Relaxed point defects in Sr4Sb2O (I4/mmm)

Each is one defect in a periodic cell, named by the atoms that it adds and removes. Nearby atoms may have rearranged, and its site needn't be the most stable one. Unless it was free, the lattice is the bulk crystal's, which may come from another functional.

One O vacancy (O7Sb16Sr32, charge +2), relaxed in r2SCAN:
55
Lattice="-9.9609 0 0 0 -9.9609 0 -4.9805 -4.9805 17.2998" pbc="T T T"
Sr -4.978 -7.443 0.001
Sr -9.954 -7.313 0.001
Sr -7.439 -4.983 0.001
Sr -2.52 -4.985 0.001
Sr -0.003 -2.653 -0.001
Sr -4.981 -2.524 0.001
Sr -2.65 -0.008 0.003
Sb -7.516 -7.523 2.357
Sb -2.433 -7.53 2.353
Sb -7.527 -2.437 2.352
Sb -2.444 -2.45 2.359
Sr -4.978 -4.984 2.94
Sr -4.979 -9.965 3
Sr -9.958 -4.984 2.999
Sr -9.96 -9.966 3.221
Sr -7.463 -7.463 5.779
Sr -2.501 -7.463 5.781
Sr -7.464 -2.5 5.781
Sr -2.501 -2.502 5.781
Sb -4.982 -4.984 6.236
Sb -4.98 -9.961 6.277
Sb -9.961 -4.981 6.278
Sb -9.962 -9.963 6.368
O -7.47 -7.473 8.646
Sr -4.98 -7.477 8.64
O -2.489 -7.473 8.647
Sr -12.447 -4.982 8.639
Sr -7.473 -4.983 8.639
O -7.47 -2.492 8.644
Sr -4.979 -2.489 8.639
O -2.489 -2.492 8.646
Sr -12.454 -9.963 8.664
Sr -7.466 -9.962 8.665
Sr -9.96 -7.468 8.664
Sr -9.96 -2.496 8.664
Sb -4.979 -4.981 10.93
Sb -4.979 -9.964 11.021
Sb -9.959 -4.982 11.02
Sb -9.958 -9.964 11.063
Sr -12.439 -12.445 11.512
Sr -7.475 -12.445 11.511
Sr -12.439 -7.482 11.512
Sr -7.477 -7.482 11.511
Sr -4.977 -4.982 14.069
Sr -4.98 -9.965 14.295
Sr -9.961 -4.982 14.293
Sr -9.962 -9.962 14.351
Sb -12.495 -12.498 14.94
Sb -7.415 -12.511 14.945
Sb -12.505 -7.418 14.945
Sb -7.422 -7.425 14.942
O -9.96 -9.964 17.298
O -4.979 -9.963 17.293
Sr -12.291 -4.979 17.298
O -9.961 -4.983 17.296

One O vacancy (O7Sb16Sr32, charge +1, atomic moments summing to 0.2 μB), relaxed in r2SCAN:
55
Lattice="-9.9609 0 0 0 -9.9609 0 -4.9805 -4.9805 17.2998" pbc="T T T"
Sr -4.98 -7.451 0.001
Sr -0.001 -7.371 0
Sr -7.448 -4.983 0.001
O -4.979 -4.983 -0.001
Sr -2.511 -4.982 0
Sr -9.958 -2.595 0
Sr -4.979 -2.515 0
Sr -7.367 -0.004 0
Sr -2.591 -0.001 0.001
Sb -7.494 -7.499 2.367
Sb -2.464 -7.497 2.371
Sb -7.492 -2.469 2.371
Sb -2.465 -2.47 2.369
Sr -4.977 -4.984 2.93
Sr -4.978 -9.965 2.964
Sr -9.958 -4.984 2.965
Sr -9.959 -9.965 3.12
Sr -7.463 -7.465 5.761
Sr -2.5 -7.464 5.761
Sr -7.464 -2.5 5.762
Sr -2.499 -2.501 5.761
Sb -9.962 -9.963 6.326
Sb -4.981 -9.964 6.273
Sb -9.961 -4.983 6.273
Sb -4.981 -4.984 6.252
O -7.469 -7.473 8.646
Sr -4.979 -7.475 8.646
O -2.489 -7.473 8.648
Sr -12.449 -4.983 8.646
Sr -7.471 -4.983 8.645
O -7.47 -2.493 8.644
Sr -4.979 -2.491 8.645
O -2.489 -2.493 8.646
Sr -12.452 -9.963 8.655
Sr -7.468 -9.963 8.654
Sr -9.96 -7.471 8.655
Sr -9.96 -2.494 8.655
Sb -9.958 -9.962 11.046
Sb -4.979 -9.964 11.026
Sb -9.958 -4.983 11.025
Sb -4.978 -4.982 10.969
Sr -12.441 -12.447 11.533
Sr -7.475 -12.447 11.533
Sr -12.441 -7.481 11.532
Sr -7.475 -7.481 11.533
Sr -4.981 -4.982 14.174
Sr -4.982 -9.963 14.33
Sr -9.962 -4.982 14.329
Sr -9.962 -9.962 14.363
Sb -12.474 -12.475 14.929
Sb -7.448 -12.477 14.928
Sb -12.475 -7.449 14.928
Sb -7.446 -7.449 14.93
O -4.98 -9.964 17.293
O -9.96 -4.983 17.297

One Sb vacancy (O8Sb15Sr32, charge +3), relaxed in r2SCAN:
55
Lattice="-9.9609 0 0 0 -9.9609 0 -4.9805 -4.9805 17.2998" pbc="T T T"
Sr -7.456 -9.961 0.012
Sr -2.513 -9.962 0.014
Sr -9.964 -7.454 0.016
Sr -0.004 -2.509 0.014
O -9.965 -9.962 0.142
Sr -4.985 -7.472 0.05
Sr -7.475 -4.982 0.053
Sr -2.494 -4.981 0.053
Sr -4.985 -2.49 0.05
O -4.985 -4.981 0.202
Sb -7.5 -7.499 2.428
Sb -2.469 -7.501 2.422
Sb -7.5 -2.461 2.422
Sb -2.469 -2.46 2.424
Sr -9.964 -9.962 2.664
Sr -4.982 -4.981 2.822
Sr -4.983 -9.962 2.948
Sr -9.964 -4.98 2.935
Sr -7.297 -7.295 5.731
Sr -2.671 -7.29 5.718
Sr -7.29 -2.674 5.717
Sr -2.666 -2.668 5.732
Sb -4.982 -9.965 6.257
Sb -9.961 -4.981 6.254
Sb -4.981 -4.982 6.275
O -7.512 -7.514 8.278
O -2.45 -7.512 8.291
O -7.507 -2.455 8.297
O -2.446 -2.45 8.281
Sr -4.98 -7.461 8.621
Sr -7.459 -4.982 8.621
Sr -2.5 -4.983 8.621
Sr -4.981 -2.503 8.622
Sr -7.359 -9.963 8.685
Sr -2.6 -9.96 8.685
Sr -9.96 -7.36 8.685
Sr -9.958 -2.602 8.683
Sb -9.959 -9.964 10.856
Sb -4.979 -9.962 11.042
Sb -9.957 -4.983 11.042
Sb -4.979 -4.984 11.015
Sr -12.469 -12.475 11.747
Sr -7.446 -12.478 11.744
Sr -7.45 -7.454 11.748
Sr -12.475 -7.448 11.747
Sr -9.967 -9.962 14.371
Sr -4.987 -4.98 14.424
Sr -4.986 -9.962 14.498
Sr -9.966 -4.981 14.504
Sb -12.445 -12.436 14.962
Sb -7.486 -12.437 14.96
Sb -12.446 -7.484 14.962
Sb -7.488 -7.486 14.964
O -9.965 -4.981 17.223
O -4.985 -9.962 17.261

One Sb vacancy (O8Sb15Sr32, charge -3), relaxed in r2SCAN:
55
Lattice="-9.9609 0 0 0 -9.9609 0 -4.9805 -4.9805 17.2998" pbc="T T T"
Sr -4.987 -7.476 0.018
Sr -7.483 -4.986 0.028
Sr -2.491 -4.985 0.024
Sr -4.992 -2.48 0.029
O -4.986 -4.979 0.257
Sb -7.524 -7.522 2.382
Sb -2.466 -7.516 2.38
Sb -7.536 -2.428 2.369
Sb -2.45 -2.429 2.376
Sr -4.985 -4.987 2.854
Sr -5.007 -9.959 3.037
Sr -9.969 -5.035 3.021
Sr -9.93 -9.937 3.743
Sr -2.55 -7.414 5.713
Sr -7.413 -2.554 5.654
Sr -2.61 -2.61 5.703
Sr -7.364 -7.365 5.776
Sb -4.978 -4.966 6.248
Sb -9.983 -4.911 6.247
Sb -4.946 -9.989 6.26
O -7.455 -7.46 8.433
Sr -9.948 -7.485 8.513
Sr -7.476 -9.963 8.551
Sr -2.476 -9.974 8.583
Sr -4.97 -7.485 8.643
Sr -9.958 -2.486 8.613
Sr -4.99 -12.45 8.695
O -12.441 -7.477 8.733
Sr -12.438 -4.992 8.672
Sr -7.483 -4.973 8.66
O -12.461 -12.466 8.782
O -7.468 -12.45 8.881
Sb -9.938 -9.934 10.968
Sb -4.98 -9.943 11.013
Sb -9.947 -5.029 11.015
Sb -4.984 -5.024 11.019
Sr -12.437 -12.45 11.485
Sr -7.485 -12.431 11.485
Sr -12.422 -7.489 11.49
Sr -7.482 -7.492 11.586
Sr -9.979 -9.955 14.255
Sr -4.985 -9.959 14.423
Sr -9.967 -4.975 14.428
Sr -4.991 -4.968 14.385
Sb -12.428 -12.404 14.884
Sb -7.506 -12.415 14.886
Sb -12.419 -7.517 14.887
Sb -7.517 -7.503 14.916
O -4.985 -4.98 16.84
O -9.966 -4.977 17.116
O -4.987 -9.966 17.176
Sr -7.442 -14.94 17.297
Sr -4.983 -12.488 17.291
Sr -4.984 -7.439 17.298
Sr -12.49 -4.973 17.275

One Sb vacancy (O8Sb15Sr32, charge +1), relaxed in r2SCAN:
55
Lattice="-9.9609 0 0 0 -9.9609 0 -4.9805 -4.9805 17.2998" pbc="T T T"
Sr -7.474 -9.963 0.046
Sr -2.492 -9.964 0.047
Sr -9.964 -7.474 0.049
Sr -4.984 -7.475 0.035
Sr -7.475 -4.986 0.038
Sr -2.49 -4.985 0.036
Sr -9.964 -2.493 0.049
Sr -4.984 -2.49 0.034
O -4.982 -0.002 0.001
O -9.963 -4.984 0.052
O -4.983 -4.983 0.129
O -9.964 -9.964 0.254
Sb -7.472 -7.479 2.411
Sb -2.488 -7.477 2.408
Sb -7.472 -2.486 2.408
Sb -2.491 -2.486 2.41
Sr -9.961 -9.961 2.879
Sr -4.981 -9.961 2.931
Sr -9.96 -4.988 2.913
Sr -4.98 -4.988 2.863
Sr -2.577 -7.383 5.736
Sr -7.391 -2.575 5.72
Sr -7.4 -7.393 5.766
Sr -2.568 -2.567 5.761
Sb -4.983 -9.97 6.249
Sb -9.959 -4.969 6.243
Sb -4.983 -4.974 6.253
O -7.484 -7.484 8.374
O -2.482 -7.479 8.406
O -2.479 -2.477 8.424
O -7.48 -2.483 8.502
Sr -7.455 -9.963 8.606
Sr -2.507 -9.956 8.601
Sr -9.965 -7.452 8.597
Sr -4.981 -7.47 8.613
Sr -7.473 -4.981 8.621
Sr -2.491 -4.981 8.616
Sr -9.96 -2.507 8.609
Sr -4.982 -2.491 8.625
Sb -9.966 -9.953 10.964
Sb -4.977 -9.955 11.018
Sb -9.962 -4.986 11.025
Sb -4.977 -4.989 11.012
Sr -12.445 -12.45 11.629
Sr -7.476 -12.449 11.601
Sr -12.447 -7.474 11.643
Sr -7.474 -7.473 11.652
Sr -4.987 -4.979 14.339
Sr -9.965 -9.967 14.381
Sr -4.986 -9.966 14.427
Sr -9.965 -4.98 14.445
Sb -12.461 -12.454 14.932
Sb -7.469 -12.456 14.93
Sb -12.462 -7.473 14.942
Sb -7.468 -7.473 14.946

One Sb vacancy (O8Sb15Sr32, charge -1, atomic moments summing to 0.4 μB), relaxed in r2SCAN:
55
Lattice="-9.9609 0 0 0 -9.9609 0 -4.9805 -4.9805 17.2998" pbc="T T T"
Sr -2.465 -9.96 0.016
Sr -4.987 -7.476 0.015
Sr -0.008 -7.506 0.017
Sr -7.48 -4.982 0.028
Sr -2.491 -4.982 0.034
Sr -9.964 -2.461 0.035
Sr -4.987 -2.485 0.027
Sr -7.506 -0.003 0
O -4.987 -4.98 0.254
Sb -7.502 -7.515 2.399
Sb -2.478 -7.513 2.389
Sb -7.504 -2.454 2.397
Sb -2.466 -2.45 2.408
Sr -4.985 -4.984 2.855
Sr -5.004 -9.963 3.035
Sr -9.963 -5.014 2.978
Sr -9.939 -9.925 3.686
Sr -2.568 -2.566 5.714
Sr -7.405 -7.401 5.777
Sr -2.545 -7.405 5.758
Sr -7.415 -2.542 5.766
Sb -4.939 -9.986 6.281
Sb -4.969 -4.964 6.264
Sb -9.985 -4.929 6.267
O -7.471 -7.473 8.37
Sr -7.465 -9.965 8.53
Sr -9.961 -7.473 8.513
O -2.486 -7.473 8.516
Sr -2.484 -9.963 8.581
Sr -4.979 -7.482 8.619
Sr -7.479 -4.985 8.625
Sr -9.958 -2.492 8.593
O -7.469 -2.494 8.55
Sr -4.983 -12.45 8.665
Sr -12.444 -4.988 8.653
O -12.454 -12.457 8.762
Sb -9.938 -9.933 10.943
Sb -5.002 -9.94 11.021
Sb -9.944 -5.012 11.016
Sb -5 -5.011 11.018
Sr -12.444 -12.451 11.495
Sr -7.479 -12.442 11.567
Sr -12.436 -7.482 11.573
Sr -7.478 -7.481 11.631
Sr -9.97 -9.966 14.278
Sr -4.981 -9.966 14.436
Sr -4.981 -4.976 14.411
Sr -9.969 -4.977 14.463
Sb -12.425 -12.407 14.89
Sb -7.504 -12.41 14.903
Sb -12.423 -7.517 14.909
Sb -7.504 -7.519 14.929
O -4.984 -4.982 16.882
O -9.967 -4.98 17.115
O -4.986 -9.967 17.243

One Sb vacancy (O8Sb15Sr32, charge +2, atomic moments summing to 0.2 μB), relaxed in r2SCAN:
55
Lattice="-9.9609 0 0 0 -9.9609 0 -4.9805 -4.9805 17.2998" pbc="T T T"
Sr -7.466 -9.961 0.024
Sr -2.502 -9.963 0.024
Sr -9.964 -7.465 0.032
Sr -4.984 -7.476 0.039
Sr -7.475 -4.984 0.046
Sr -2.491 -4.984 0.045
O -0.002 -4.983 -0.001
Sr -9.964 -2.5 0.031
Sr -4.984 -2.489 0.038
O -4.983 -4.982 0.128
O -9.965 -9.964 0.206
Sb -7.481 -7.494 2.422
Sb -2.484 -7.491 2.418
Sb -7.481 -2.471 2.416
Sb -2.486 -2.473 2.419
Sr -9.963 -9.964 2.769
Sr -4.981 -4.983 2.842
Sr -9.962 -4.983 2.927
Sr -4.981 -9.962 2.967
Sr -2.622 -7.338 5.74
Sr -7.343 -2.625 5.737
Sr -7.347 -7.342 5.757
Sr -2.617 -2.618 5.756
Sb -9.962 -4.982 6.249
Sb -4.985 -9.963 6.256
Sb -4.985 -4.983 6.26
O -7.494 -7.494 8.334
O -2.467 -7.492 8.345
O -7.492 -2.468 8.342
O -2.464 -2.466 8.331
Sr -7.411 -9.962 8.636
Sr -2.549 -9.959 8.638
Sr -4.979 -7.464 8.622
Sr -9.962 -7.41 8.636
Sr -7.465 -4.979 8.623
Sr -2.497 -4.982 8.623
Sr -9.958 -2.55 8.636
Sr -4.982 -2.498 8.622
Sb -9.959 -9.962 10.925
Sb -4.979 -9.961 11.029
Sb -9.961 -4.981 11.032
Sb -4.984 -4.98 11.014
Sr -12.454 -12.46 11.706
Sr -7.464 -12.461 11.705
Sr -12.455 -7.464 11.699
Sr -7.466 -7.466 11.701
Sr -9.966 -9.963 14.403
Sr -4.986 -4.982 14.381
Sr -4.985 -9.962 14.472
Sr -9.966 -4.981 14.491
Sb -12.457 -12.443 14.954
Sb -7.471 -12.445 14.953
Sb -12.46 -7.48 14.953
Sb -7.472 -7.48 14.957
O -9.964 -4.982 17.191

One Sb vacancy (O8Sb15Sr32, charge -2, atomic moments summing to 0.2 μB), loosely relaxed in r2SCAN:
55
Lattice="-9.9609 0 0 0 -9.9609 0 -4.9805 -4.9805 17.2998" pbc="T T T"
Sr -4.987 -7.479 0.005
Sr -2.491 -4.984 -0.001
Sr -4.991 -2.476 0.008
Sr -0.006 -2.461 0.001
O -4.989 -4.975 0.205
Sb -7.502 -7.497 2.377
Sb -2.485 -7.494 2.358
Sb -7.511 -2.45 2.37
Sb -2.47 -2.451 2.364
Sr -4.989 -4.978 2.837
Sr -9.963 -5.027 3.004
Sr -4.971 -9.955 3.056
Sr -9.974 -9.885 3.691
Sr -2.561 -7.421 5.701
Sr -2.599 -2.56 5.678
Sr -7.423 -2.516 5.665
Sr -7.373 -7.391 5.779
Sb -4.978 -4.947 6.248
Sb -4.974 -9.995 6.285
Sb -9.979 -4.9 6.261
O -7.463 -7.472 8.449
Sr -9.951 -7.496 8.497
Sr -12.425 -9.978 8.593
Sr -7.482 -9.974 8.588
Sr -4.971 -7.501 8.643
Sr -7.479 -4.983 8.648
Sr -9.954 -2.498 8.646
Sr -4.982 -12.445 8.698
O -12.439 -7.485 8.672
Sr -12.432 -4.992 8.654
O -12.456 -12.465 8.844
O -7.46 -12.465 8.875
Sb -9.944 -9.93 10.976
Sb -4.983 -9.941 11.047
Sb -9.948 -5.04 11.021
Sb -4.985 -5.031 11.04
Sr -12.441 -12.458 11.487
Sr -7.483 -12.452 11.494
Sr -12.413 -7.494 11.502
Sr -7.488 -7.481 11.597
Sr -9.972 -9.966 14.269
Sr -4.984 -9.96 14.422
Sr -9.975 -4.977 14.435
Sr -4.978 -4.982 14.399
Sb -12.428 -12.421 14.886
Sb -7.499 -12.422 14.89
Sb -12.424 -7.509 14.894
Sb -7.504 -7.503 14.919
O -4.985 -4.982 16.87
O -9.965 -4.979 17.115
O -4.986 -9.965 17.162
Sr -12.482 -14.935 17.294
Sr -7.449 -14.936 17.294
Sr -4.987 -12.482 17.287
Sr -12.464 -9.963 17.297

One interstitial O atom (O9Sb16Sr32, charge -2), relaxed in r2SCAN:
57
Lattice="-9.9609 0 0 0 -9.9609 0 -4.9805 -4.9805 17.2998" pbc="T T T"
Sr -7.468 -4.981 0.079
Sb -2.487 -7.646 2.191
Sb -2.483 -2.314 2.186
Sb -7.471 -7.507 2.371
Sb -7.464 -2.459 2.369
Sr -9.983 -9.965 2.962
Sr -4.949 -9.96 2.96
Sr -10.4 -4.985 3.143
Sr -4.538 -4.981 3.135
O -2.491 -4.982 4.319
Sr -2.489 -7.029 5.502
Sr -2.493 -2.934 5.502
Sr -7.471 -7.441 5.675
Sr -7.476 -2.517 5.678
Sb -9.93 -9.958 6.274
Sb -5.013 -9.963 6.274
Sb -9.792 -4.977 6.453
Sb -5.153 -4.98 6.455
Sr -2.491 -9.962 8.569
Sr -9.966 -12.443 8.708
Sr -4.979 -12.444 8.711
Sr -7.471 -9.961 8.706
Sr -9.965 -7.48 8.706
Sr -4.978 -7.48 8.706
Sr -12.451 -4.98 8.801
Sr -7.472 -4.981 8.839
O -12.453 -12.454 8.92
O -7.473 -12.431 8.936
O -12.453 -7.468 8.918
O -7.471 -7.491 8.935
Sb -9.97 -9.962 11.044
Sb -4.968 -9.963 11.045
Sb -9.975 -4.979 11.096
Sb -4.967 -4.979 11.086
Sr -12.451 -12.406 11.528
Sr -7.469 -12.419 11.542
Sr -12.45 -7.516 11.529
Sr -7.47 -7.503 11.543
Sr -10.002 -9.959 14.411
Sr -4.935 -9.959 14.408
Sr -9.989 -4.981 14.397
Sr -4.948 -4.981 14.397
Sb -7.47 -12.434 14.85
Sb -12.447 -12.436 14.899
Sb -12.446 -7.486 14.9
Sb -7.469 -7.487 14.852
O -9.955 -9.961 17.023
O -4.98 -9.961 17.02
O -9.978 -4.98 17.006
O -4.956 -4.981 17.002
Sr -7.468 -9.959 17.142
Sr -7.467 -4.981 17.111
Sr -9.965 -12.448 17.239
Sr -4.968 -12.449 17.242
Sr -9.965 -7.473 17.238
Sr -4.967 -7.473 17.24
Sr -12.448 -4.981 17.247

One interstitial O atom (O9Sb16Sr32, charge -3, atomic moments summing to 0.2 μB), relaxed in r2SCAN:
57
Lattice="-9.9609 0 0 0 -9.9609 0 -4.9805 -4.9805 17.2998" pbc="T T T"
Sr -7.467 -4.982 0.068
Sb -2.511 -7.654 2.173
Sb -2.463 -2.314 2.173
Sb -7.447 -7.511 2.338
Sb -7.485 -2.458 2.338
Sr -4.938 -10.024 3.01
Sr -9.995 -9.901 3.011
Sr -10.384 -5.025 3.166
Sr -4.556 -4.941 3.161
O -2.491 -4.981 4.321
Sr -2.45 -7.046 5.482
Sr -2.535 -2.915 5.481
Sr -7.535 -7.43 5.635
Sr -7.412 -2.526 5.634
Sb -9.93 -9.976 6.312
Sb -5.017 -9.942 6.312
Sb -9.784 -4.953 6.477
Sb -5.16 -5.002 6.474
Sr -2.491 -9.963 8.565
Sr -9.957 -12.441 8.705
Sr -4.982 -12.445 8.71
Sr -7.471 -9.96 8.697
Sr -9.961 -7.478 8.71
Sr -4.984 -7.481 8.702
Sr -12.451 -4.98 8.783
Sr -7.471 -4.98 8.833
O -12.455 -12.452 8.958
O -7.465 -12.428 9.001
O -12.45 -7.47 8.956
O -7.478 -7.492 8.998
Sb -9.978 -9.959 11.055
Sb -4.962 -9.963 11.053
Sb -9.983 -4.982 11.092
Sb -4.961 -4.981 11.092
Sr -12.448 -12.408 11.533
Sr -7.469 -12.416 11.547
Sr -12.452 -7.513 11.534
Sr -7.469 -7.505 11.547
Sr -10.002 -9.963 14.421
Sr -4.936 -9.959 14.42
Sr -9.994 -4.98 14.404
Sr -4.943 -4.979 14.403
Sb -7.467 -12.431 14.844
Sb -7.468 -7.491 14.844
Sb -12.45 -12.434 14.882
Sb -12.447 -7.488 14.881
O -9.979 -4.988 16.948
O -4.955 -4.975 16.948
O -9.955 -9.959 16.996
O -4.978 -9.964 16.991
Sr -7.468 -4.981 17.103
Sr -9.969 -12.455 17.231
Sr -4.968 -12.452 17.225
Sr -7.466 -9.961 17.153
Sr -9.966 -7.471 17.225
Sr -4.966 -7.467 17.231
Sr -12.447 -4.98 17.237

One interstitial Sb atom (O8Sb17Sr32, charge +1), loosely relaxed in r2SCAN:
57
Lattice="-9.9609 0 0 0 -9.9609 0 -4.9805 -4.9805 17.2998" pbc="T T T"
Sr -2.604 -4.979 0.105
O -5.141 -4.981 0.18
Sb -7.629 -7.597 2.345
Sb -7.616 -2.368 2.344
Sb -2.456 -7.667 2.382
Sb -2.456 -2.264 2.381
Sr -5.765 -4.999 2.686
Sr -5.045 -9.958 3.013
Sr -9.917 -9.966 3.087
Sr -9.77 -5.001 3.104
Sb -2.941 -4.953 3.691
Sr -7.397 -7.511 5.843
Sr -7.399 -2.456 5.839
Sr -2.317 -7.535 5.864
Sr -2.302 -2.42 5.871
Sb -4.867 -4.977 6.167
Sb -9.844 -9.96 6.328
Sb -4.876 -9.964 6.273
Sb -9.751 -4.982 6.351
O -12.343 -7.471 8.467
O -7.35 -7.47 8.481
O -12.342 -2.489 8.473
O -7.351 -2.492 8.494
Sr -4.874 -12.437 8.623
Sr -4.874 -7.487 8.623
Sr -12.334 -4.982 8.623
Sr -12.345 -9.961 8.676
Sr -7.363 -9.962 8.666
Sr -9.845 -7.462 8.668
Sr -7.361 -4.982 8.67
Sr -9.844 -2.501 8.673
Sb -9.872 -9.963 11.021
Sb -4.897 -9.962 11.028
Sb -9.874 -4.984 11.042
Sb -4.879 -4.988 10.994
Sr -12.397 -12.457 11.622
Sr -7.396 -12.458 11.638
Sr -12.394 -7.47 11.626
Sr -7.399 -7.468 11.641
Sr -9.984 -9.959 14.301
Sr -5.121 -9.958 14.421
Sr -10.017 -4.978 14.42
Sr -5.008 -4.982 14.389
Sb -12.49 -12.431 14.877
Sb -7.578 -12.398 14.917
Sb -12.488 -7.484 14.881
Sb -7.577 -7.514 14.919
O -5.046 -4.979 16.893
O -5.093 -9.958 17.046
Sr -12.592 -9.958 17.093
O -10.03 -4.978 17.058
Sr -5.06 -12.461 17.219
Sr -5.059 -7.457 17.228
Sr -12.532 -4.979 17.196
Sr -7.529 -4.976 17.155
Sr -10.048 -12.466 17.279
Sr -10.045 -7.454 17.284

One interstitial Sb atom (O8Sb17Sr32, charge +3), relaxed in r2SCAN:
57
Lattice="-9.9609 0 0 0 -9.9609 0 -4.9805 -4.9805 17.2998" pbc="T T T"
Sr -2.487 -4.984 0.049
Sr -7.469 -0.003 -0.001
O -9.931 -4.985 0.119
O -5.002 -4.98 0.13
O -9.985 -9.963 0.243
O -4.952 -9.962 0.251
Sb -7.469 -7.509 2.34
Sb -7.47 -2.457 2.347
Sb -2.486 -7.446 2.453
Sb -2.483 -2.531 2.451
Sr -9.603 -4.988 2.698
Sr -5.337 -4.973 2.702
Sr -9.876 -9.962 2.858
Sr -5.059 -9.964 2.859
Sb -2.492 -4.982 4.296
Sr -7.473 -7.546 5.727
Sr -7.472 -2.406 5.729
Sr -2.481 -7.822 5.887
Sr -2.497 -2.136 5.886
Sb -10.001 -4.977 6.137
Sb -4.955 -4.971 6.137
Sb -9.925 -9.959 6.247
Sb -5.013 -9.954 6.252
O -7.47 -7.44 8.328
O -7.472 -2.514 8.331
O -2.489 -7.495 8.466
Sr -2.492 -4.978 8.543
O -2.493 -2.461 8.465
Sr -9.948 -12.43 8.6
Sr -4.997 -12.429 8.605
Sr -7.473 -9.959 8.593
Sr -9.947 -7.488 8.604
Sr -4.993 -7.486 8.599
Sr -7.469 -4.978 8.594
Sr -12.451 -9.959 8.78
Sb -9.945 -4.978 10.937
Sb -4.996 -4.976 10.939
Sb -9.923 -9.958 11.005
Sb -5.021 -9.958 11.003
Sr -12.451 -12.48 11.577
Sr -7.47 -12.444 11.642
Sr -7.468 -7.476 11.642
Sr -12.45 -7.441 11.576
Sr -9.968 -4.98 14.249
Sr -9.93 -9.961 14.31
Sr -5.01 -9.963 14.315
Sr -4.974 -4.983 14.252
Sb -12.446 -12.489 14.884
Sb -12.448 -7.435 14.882
Sb -7.469 -12.465 14.951
Sb -7.469 -7.458 14.953
Sr -12.447 -9.962 17.116
Sr -14.919 -12.468 17.283
Sr -9.975 -12.465 17.292
Sr -14.92 -7.46 17.287
Sr -9.978 -7.459 17.288
Sr -7.47 -4.98 17.292

One interstitial Sb atom (O8Sb17Sr32, charge -1), relaxed in r2SCAN:
57
Lattice="-9.9609 0 0 0 -9.9609 0 -4.9805 -4.9805 17.2998" pbc="T T T"
O -9.924 -9.961 0.11
O -4.945 -9.961 0.105
Sb -2.434 -7.467 2.247
Sb -7.451 -2.497 2.248
Sb -7.452 -7.469 2.269
Sb -2.433 -2.496 2.259
Sr -9.917 -9.962 2.652
Sr -4.947 -9.963 2.737
Sr -9.934 -4.981 3.015
Sr -4.931 -4.98 3.111
Sr -2.248 -7.75 5.477
Sr -7.609 -7.732 5.508
Sr -7.629 -2.226 5.48
Sr -2.262 -2.207 5.501
Sb -6.325 -4.97 6.044
Sb -3.489 -4.986 6.025
Sb -4.933 -9.96 6.188
Sb -9.908 -9.957 6.315
Sb -9.899 -4.977 6.296
Sr -4.92 -7.242 8.395
Sr -4.929 -2.723 8.396
Sr -9.907 -12.388 8.738
Sr -9.912 -7.539 8.738
Sr -7.295 -9.964 8.756
Sr -2.557 -9.961 8.759
Sr -12.224 -4.982 8.875
Sr -7.592 -4.98 8.87
O -12.392 -12.418 8.993
O -7.424 -12.418 8.996
O -12.393 -7.507 8.999
O -7.424 -7.507 8.981
Sb -4.933 -9.963 11.046
Sb -4.933 -4.983 10.964
Sb -9.907 -9.962 11.052
Sb -9.901 -4.981 11.123
Sr -12.468 -12.404 11.51
Sr -7.354 -12.4 11.508
Sr -12.468 -7.522 11.51
Sr -7.355 -7.522 11.503
Sr -4.944 -4.979 14.224
Sr -9.926 -4.978 14.3
Sr -9.925 -9.96 14.362
Sr -4.94 -9.961 14.374
Sb -12.419 -12.488 14.876
Sb -7.433 -12.489 14.869
Sb -12.416 -7.435 14.876
Sb -7.431 -7.435 14.874
O -9.924 -9.961 16.975
O -4.945 -9.961 17.011
Sr -14.905 -12.437 17.197
Sr -9.927 -12.428 17.229
Sr -12.412 -9.962 17.215
Sr -7.438 -9.961 17.21
Sr -14.906 -7.484 17.196
Sr -9.925 -7.492 17.228
Sr -12.417 -4.978 17.202
Sr -7.434 -4.979 17.207

One interstitial Sb atom (O8Sb17Sr32, charge -3, atomic moments summing to 0.5 μB), relaxed in r2SCAN:
57
Lattice="-9.9609 0 0 0 -9.9609 0 -4.9805 -4.9805 17.2998" pbc="T T T"
Sr -4.774 -2.514 0.207
Sr -0.25 -2.517 0.208
Sb -7.486 -7.501 2.233
Sb -2.505 -7.487 2.293
Sb -7.489 -2.523 2.321
Sb -2.507 -3.937 2.549
Sb -2.505 -1.066 2.558
Sr -9.614 -9.818 3.172
Sr -5.363 -9.822 3.171
Sr -9.628 -5.184 3.164
Sr -5.354 -5.19 3.167
Sr -2.514 -2.518 5.479
Sr -2.515 -7.512 5.576
Sr -7.493 -2.528 5.69
Sr -7.492 -7.501 5.798
Sb -10.028 -9.995 6.39
Sb -4.97 -9.987 6.388
Sb -10.026 -5.016 6.385
Sb -4.968 -5.012 6.387
Sr -7.494 -9.994 8.662
Sr -2.515 -9.999 8.715
Sr -9.995 -7.508 8.684
O -7.494 -7.505 8.651
Sr -4.992 -7.506 8.685
Sr -7.493 -5.017 8.662
Sr -2.515 -5.014 8.709
Sr -10 -2.526 8.681
Sr -4.989 -2.524 8.68
O -7.494 -12.486 8.789
O -12.475 -7.505 8.934
O -12.475 -12.486 8.99
Sb -9.949 -9.984 11.032
Sb -5.033 -9.986 11.032
Sb -9.951 -5.028 11.032
Sb -5.036 -5.029 11.032
Sr -12.476 -12.486 11.534
Sr -7.494 -12.486 11.481
Sr -12.474 -7.506 11.513
Sr -7.493 -7.508 11.578
Sr -10.01 -9.929 14.37
Sr -4.97 -9.927 14.37
Sr -10.011 -5.07 14.371
Sr -4.973 -5.069 14.369
Sb -7.491 -12.478 14.737
Sb -12.469 -12.477 14.843
Sb -12.473 -7.498 14.827
Sb -7.491 -7.496 14.902
O -10.007 -9.992 16.85
O -4.974 -9.993 16.85
O -10.008 -5.002 16.849
O -4.976 -5.003 16.846
Sr -7.493 -14.782 17.013
Sr -7.491 -10.173 17.017
Sr -12.47 -9.864 17.108
Sr -12.472 -5.127 17.106
Sr -14.884 -12.479 17.191
Sr -10.06 -12.477 17.19
